Relaxed structures from a DFT study of the aqueous cleavage of the Ge-Ge bond of Ge(GeH3)3-GeH3 (a cluster model of germanium) by HF2⁻; 3 further explicit waters

They can include metastable forms and fragments. Learned potentials proposed many of the starting structures.

The reactants' complex (2 F, 5 Ge, 19 H and 3 O atoms, charge -1, singlet), relaxed in B3LYP-D4 in a continuum of water:
29
pbc="F F F"
Ge 1.168 1.235 -0.495
Ge 0.31 0.662 1.716
Ge 1.276 -1.45 2.458
Ge 0.979 2.418 3.272
Ge -2.125 0.511 1.738
F 0.909 -2.91 -2.512
F 1.353 -1.465 -4.225
O -2.082 0.167 -2.053
O -0.442 0.597 -4.291
O -1.049 -2.105 -0.93
H 1.244 0.008 -1.422
H 2.593 1.82 -0.36
H 0.279 2.303 -1.166
H 0.826 -2.611 1.543
H 2.819 -1.392 2.429
H 0.836 -1.783 3.9
H 2.517 2.552 3.324
H 0.397 3.785 2.851
H 0.479 2.108 4.701
H -2.657 0.745 3.17
H -2.624 -0.871 1.267
H -2.745 1.586 0.818
H 1.141 -2.173 -3.386
H -1.951 0.892 -1.422
H -1.702 -0.63 -1.604
H 0.208 -0.137 -4.261
H -1.008 0.46 -3.498
H -0.294 -2.408 -1.496
H -0.655 -1.913 -0.065

The products' complex (2 F, 5 Ge, 19 H and 3 O atoms, charge -1, singlet), relaxed in B3LYP-D4 in a continuum of water:
29
pbc="F F F"
Ge 0.558 2.14 0.401
Ge -0.958 0.258 0.081
Ge -2.259 -0.462 2.014
Ge -0.411 -1.446 -1.577
Ge -0.685 2.211 -3.695
F -2.329 1.15 -0.862
F 0.797 -0.887 1.311
O 1.609 0.065 3.628
O 0.51 -3.453 1.845
O 3.124 -1.077 0.08
H 0.763 2.413 1.906
H -0.025 3.417 -0.242
H 1.934 1.858 -0.233
H -2.337 -2.001 2.08
H -3.7 0.091 1.93
H -1.621 0.047 3.322
H -1.396 -1.375 -2.764
H -0.508 -2.854 -0.953
H 1.018 -1.258 -2.127
H -1.293 3.431 -2.985
H 0.302 1.501 -2.757
H -1.803 1.239 -4.107
H 2.245 -0.993 0.528
H 1.517 1.025 3.547
H 1.29 -0.281 2.755
H 0.599 -2.488 1.639
H 0.091 -3.824 1.055
H 0.062 2.683 -4.958
H 2.903 -1.13 -0.862

An intermediate (2 F, 5 Ge, 19 H and 3 O atoms, charge -1, singlet), relaxed in B3LYP-D4 in a continuum of water:
29
pbc="F F F"
Ge 1.423 -0.688 1.648
Ge -0.625 0.498 1.035
Ge -2.352 0.559 2.765
Ge -1.444 0.825 -1.247
Ge -1.451 -2.869 -0.03
F 0.082 2.28 1.247
F 0.833 3.847 -2.61
O 1.811 2.578 -0.791
O 2.554 0.124 -1.653
O 0.975 -2.035 -2.32
H 1.259 -1.209 3.092
H 2.621 0.282 1.608
H 1.702 -1.885 0.724
H -3.742 0.314 2.144
H -2.359 1.934 3.467
H -2.082 -0.534 3.818
H -1.855 2.308 -1.37
H -2.685 -0.054 -1.492
H -0.386 0.519 -2.319
H -1.406 -1.507 0.869
H -3.048 -2.954 0.07
H -1.197 -3.793 1.256
H 1.223 3.303 -1.849
H 1.195 2.509 -0.024
H 2.012 1.647 -1.073
H 3.206 -0.228 -1.028
H 1.948 -0.635 -1.839
H 1.54 -2.82 -2.393
H 0.248 -2.315 -1.706
